Relaxed structures: Fm-3m Xe(100) on P41212 SiO2(001)

5 cells of Xe(100) on 4 of SiO2(001), with [031] along [100]; the film is strained by +2.4% and +2.4% in the plane and −3.0% along its normal. The learned potential PET-MAD placed the film on the substrate, for up to three pairs of terminations. DFT then relaxed up to 6 Å on each side of the interface, with the rest of the substrate held and the rest of the film rigid, and the same atoms of each slab alone.

The interface (O88Si44Xe30), relaxed in r2SCAN+rVV10:
162
Lattice="9.9073 0 0 0 9.9073 0 0 0 50.4" pbc="T T F"
O 3.043 1.301 6.944
O 7.996 1.301 6.944
O 3.043 6.255 6.944
O 7.996 6.255 6.944
Si 1.907 0.943 7.87
Si 6.86 0.943 7.87
Si 1.907 5.896 7.87
Si 6.86 5.896 7.87
O 1.261 4.457 8.169
O 6.215 4.457 8.169
O 1.261 9.41 8.169
O 6.215 9.41 8.169
O 1.221 1.936 8.941
O 6.175 1.936 8.941
O 1.221 6.889 8.941
O 6.175 6.889 8.941
Si 1.504 3.454 9.416
Si 6.458 3.454 9.416
Si 1.504 8.407 9.416
Si 6.458 8.407 9.416
O 3.039 3.633 9.889
O 7.993 3.633 9.889
O 3.039 8.587 9.889
O 7.993 8.587 9.889
O 0.56 3.786 10.677
O 5.514 3.786 10.677
O 0.56 8.74 10.677
O 5.514 8.74 10.677
Si 3.986 3.989 11.144
Si 8.94 3.989 11.144
Si 3.986 8.943 11.144
Si 8.94 8.943 11.144
O 3.769 0.571 11.587
O 8.722 0.571 11.587
O 3.769 5.525 11.587
O 8.722 5.525 11.587
O 3.651 3.046 12.409
O 8.605 3.046 12.409
O 3.651 7.999 12.409
O 8.605 7.999 12.409
Si 3.441 1.513 12.859
Si 8.395 1.513 12.859
Si 3.441 6.466 12.859
Si 8.395 6.466 12.859
O 1.908 1.303 13.309
O 6.862 1.303 13.309
O 1.908 6.256 13.309
O 6.862 6.256 13.309
O 4.385 1.174 14.123
O 9.338 1.174 14.123
O 4.385 6.128 14.123
O 9.338 6.128 14.123
Si 0.964 0.964 14.572
Si 5.918 0.964 14.572
Si 0.964 5.918 14.572
Si 5.918 5.918 14.572
O 1.174 4.385 15.022
O 6.128 4.385 15.022
O 1.174 9.338 15.022
O 6.128 9.338 15.022
O 1.303 1.908 15.836
O 6.256 1.908 15.836
O 1.303 6.862 15.836
O 6.256 6.862 15.836
Si 1.513 3.441 16.286
Si 6.466 3.441 16.286
Si 1.513 8.395 16.286
Si 6.466 8.395 16.286
O 3.046 3.651 16.736
O 7.999 3.651 16.736
O 3.046 8.605 16.736
O 7.999 8.605 16.736
O 0.569 3.779 17.55
O 5.523 3.779 17.55
O 0.569 8.733 17.55
O 5.523 8.733 17.55
Si 3.989 3.989 18
Si 8.943 3.989 18
Si 3.989 8.943 18
Si 8.943 8.943 18
O 3.779 0.569 18.45
O 8.733 0.569 18.45
O 3.779 5.523 18.45
O 8.733 5.523 18.45
O 3.651 3.046 19.264
O 8.605 3.046 19.264
O 3.651 7.999 19.264
O 8.605 7.999 19.264
Si 3.441 1.513 19.714
Si 8.395 1.513 19.714
Si 3.441 6.466 19.714
Si 8.395 6.466 19.714
O 1.899 1.24 20.09
O 6.837 6.24 20.055
O 6.879 1.29 20.23
O 1.922 6.265 20.244
O 4.363 1.173 20.979
O 9.377 1.21 20.976
O 4.4 6.144 20.984
O 9.309 6.139 20.99
Si 5.952 5.879 21.344
Si 1.012 0.983 21.412
Si 5.882 0.957 21.461
Si 0.926 5.954 21.488
O 6.173 4.337 21.758
O 6.031 9.319 21.901
O 1.094 4.434 21.982
O 1.218 9.384 21.963
O 1.536 1.97 22.572
O 6.399 6.816 22.58
O 6.127 1.91 22.74
O 1.18 6.918 22.757
Si 6.359 3.467 23.11
Si 6.552 8.347 23.081
Si 1.591 3.464 23.177
Si 1.347 8.44 23.266
O 8.02 8.713 23.516
O 7.924 3.576 23.579
O 3.026 3.886 23.684
O 2.901 8.514 23.834
O 9.014 1.149 24.059
Si 8.997 2.687 24.337
O 5.493 4.019 24.314
Si 4.096 7.628 24.325
O 5.465 8.41 24.327
O 0.482 3.457 24.398
O 0.436 8.868 24.494
O 3.956 6.12 24.578
Si 8.832 9.504 24.735
Si 4.006 4.421 24.91
O 8.182 9.559 26.114
O 3.698 4.076 26.357
Xe 8.044 2.792 26.814
Xe 3.692 0.579 27.169
Xe 5.813 6.774 27.813
Xe 1.386 4.437 28.527
Xe 0.1 8.355 28.55
Xe 4.683 3.406 30.942
Xe 6.713 9.542 31.073
Xe 0.763 1.472 31.339
Xe 8.441 5.464 31.291
Xe 2.949 7.388 31.289
Xe 3.712 0.493 34.252
Xe 7.675 2.474 34.252
Xe 1.731 4.456 34.252
Xe 5.694 6.437 34.252
Xe 9.656 8.419 34.252
Xe 0.74 1.484 37.22
Xe 4.703 3.465 37.22
Xe 8.666 5.446 37.22
Xe 2.721 7.428 37.22
Xe 6.684 9.409 37.22
Xe 3.713 0.463 40.237
Xe 7.676 2.445 40.237
Xe 1.732 4.426 40.237
Xe 5.695 6.408 40.237
Xe 9.658 8.389 40.237
Xe 0.729 1.481 43.343
Xe 4.692 3.462 43.343
Xe 8.655 5.444 43.343
Xe 2.71 7.425 43.343
Xe 6.673 9.407 43.343

The strained slab of Fm-3m Xe(100) alone (Xe30), relaxed in r2SCAN+rVV10:
30
Lattice="9.9073 0 0 0 9.9073 0 0 0 28.8" pbc="T T F"
Xe 9.001 1.454 6.78
Xe 5.041 3.451 6.792
Xe 1.068 5.415 6.781
Xe 7.015 7.411 6.8
Xe 3.055 9.392 6.786
Xe 6.044 0.479 9.895
Xe 2.073 2.454 9.89
Xe 8.03 4.437 9.89
Xe 4.051 6.415 9.89
Xe 0.1 8.397 9.887
Xe 9.015 1.468 12.929
Xe 5.052 3.449 12.929
Xe 1.089 5.431 12.929
Xe 7.033 7.412 12.929
Xe 3.07 9.394 12.929
Xe 6.042 0.477 15.898
Xe 2.079 2.459 15.898
Xe 8.024 4.44 15.898
Xe 4.061 6.422 15.898
Xe 0.098 8.403 15.898
Xe 9.016 1.497 18.915
Xe 5.053 3.479 18.915
Xe 1.09 5.46 18.915
Xe 7.034 7.442 18.915
Xe 3.071 9.423 18.915
Xe 6.031 0.48 22.02
Xe 2.068 2.461 22.02
Xe 8.013 4.443 22.02
Xe 4.05 6.424 22.02
Xe 0.087 8.406 22.02

The interface (O88Si44Xe30), relaxed in r2SCAN+rVV10:
162
Lattice="9.9073 0 0 0 9.9073 0 0 0 50.4" pbc="T T F"
O 4.165 1.311 7.111
O 9.119 1.311 7.111
O 4.165 6.264 7.111
O 9.119 6.264 7.111
Si 0.475 0.944 7.856
Si 5.429 0.944 7.856
Si 0.475 5.897 7.856
Si 5.429 5.897 7.856
O 1.103 4.433 8.023
O 6.056 4.433 8.023
O 1.103 9.386 8.023
O 6.056 9.386 8.023
O 1.343 1.916 8.792
O 6.297 1.916 8.792
O 1.343 6.87 8.792
O 6.297 6.87 8.792
Si 1.529 3.457 9.242
Si 6.483 3.457 9.242
Si 1.529 8.41 9.242
Si 6.483 8.41 9.242
O 3.064 3.669 9.679
O 8.017 3.669 9.679
O 3.064 8.622 9.679
O 8.017 8.622 9.679
O 0.587 3.775 10.521
O 5.54 3.775 10.521
O 0.587 8.728 10.521
O 5.54 8.728 10.521
Si 4 3.99 10.954
Si 8.954 3.99 10.954
Si 4 8.944 10.954
Si 8.954 8.944 10.954
O 3.791 0.576 11.392
O 8.744 0.576 11.392
O 3.791 5.53 11.392
O 8.744 5.53 11.392
O 3.651 3.046 12.212
O 8.605 3.046 12.212
O 3.651 7.999 12.212
O 8.605 7.999 12.212
Si 3.441 1.513 12.662
Si 8.395 1.513 12.662
Si 3.441 6.466 12.662
Si 8.395 6.466 12.662
O 1.908 1.303 13.112
O 6.862 1.303 13.112
O 1.908 6.256 13.112
O 6.862 6.256 13.112
O 4.385 1.174 13.926
O 9.338 1.174 13.926
O 4.385 6.128 13.926
O 9.338 6.128 13.926
Si 0.964 0.964 14.376
Si 5.918 0.964 14.376
Si 0.964 5.918 14.376
Si 5.918 5.918 14.376
O 1.174 4.385 14.825
O 6.128 4.385 14.825
O 1.174 9.338 14.825
O 6.128 9.338 14.825
O 1.303 1.908 15.639
O 6.256 1.908 15.639
O 1.303 6.862 15.639
O 6.256 6.862 15.639
Si 1.513 3.441 16.089
Si 6.466 3.441 16.089
Si 1.513 8.395 16.089
Si 6.466 8.395 16.089
O 3.046 3.651 16.539
O 7.999 3.651 16.539
O 3.046 8.605 16.539
O 7.999 8.605 16.539
O 0.569 3.779 17.353
O 5.523 3.779 17.353
O 0.569 8.733 17.353
O 5.523 8.733 17.353
Si 3.989 3.989 17.803
Si 8.943 3.989 17.803
Si 3.989 8.943 17.803
Si 8.943 8.943 17.803
O 3.779 0.569 18.253
O 8.733 0.569 18.253
O 3.779 5.523 18.253
O 8.733 5.523 18.253
O 3.651 3.046 19.067
O 8.605 3.046 19.067
O 3.651 7.999 19.067
O 8.605 7.999 19.067
Si 3.441 1.513 19.517
Si 8.395 1.513 19.517
Si 3.441 6.466 19.517
Si 8.395 6.466 19.517
O 6.847 1.286 19.886
O 1.881 6.26 19.853
O 1.928 1.284 20.045
O 6.875 6.238 20.041
O 9.316 1.141 20.774
O 4.424 1.21 20.777
O 4.355 6.133 20.793
O 9.353 6.13 20.785
Si 1.005 5.902 21.145
Si 5.969 1.007 21.207
Si 0.927 0.944 21.276
Si 5.88 5.955 21.294
O 1.201 4.348 21.541
O 6.172 9.395 21.711
O 6.052 4.449 21.834
O 1.126 9.326 21.753
O 6.483 1.976 22.392
O 1.444 6.808 22.399
O 1.137 1.926 22.54
O 6.161 6.936 22.537
Si 1.517 3.459 22.859
Si 1.469 8.321 22.972
Si 6.5 8.45 22.987
Si 6.355 3.438 23.055
O 3.031 3.582 23.304
O 8.013 8.546 23.458
O 2.993 8.648 23.458
O 7.822 3.882 23.665
O 4.011 1.212 23.841
O 0.51 4.06 24.023
Si 9.027 4.784 24.082
O 0.531 8.428 24.246
O 5.481 8.893 24.198
Si 4.055 9.59 24.157
O 5.349 3.425 24.284
O 8.889 6.286 24.368
Si 3.841 2.779 24.517
Si 8.923 7.991 24.736
O 3.186 2.703 25.895
O 8.511 8.293 26.167
Xe 3.267 9.501 26.686
Xe 9.112 1.805 26.885
Xe 1.27 5.529 27.462
Xe 5.366 3.426 28.267
Xe 6.516 7.387 28.447
Xe 2.048 2.364 30.764
Xe 0.051 8.471 30.77
Xe 8.195 4.428 31.087
Xe 6.003 0.516 31.196
Xe 3.794 6.316 31.198
Xe 8.96 1.447 34.088
Xe 4.998 3.429 34.088
Xe 1.035 5.41 34.088
Xe 6.979 7.392 34.088
Xe 3.016 9.373 34.088
Xe 5.988 0.456 37.057
Xe 2.025 2.438 37.057
Xe 7.97 4.419 37.057
Xe 4.007 6.401 37.057
Xe 0.044 8.382 37.057
Xe 8.962 1.477 40.074
Xe 4.999 3.458 40.074
Xe 1.036 5.439 40.074
Xe 6.98 7.421 40.074
Xe 3.017 9.402 40.074
Xe 5.977 0.459 43.179
Xe 2.014 2.44 43.179
Xe 7.959 4.422 43.179
Xe 3.996 6.403 43.179
Xe 0.033 8.385 43.179
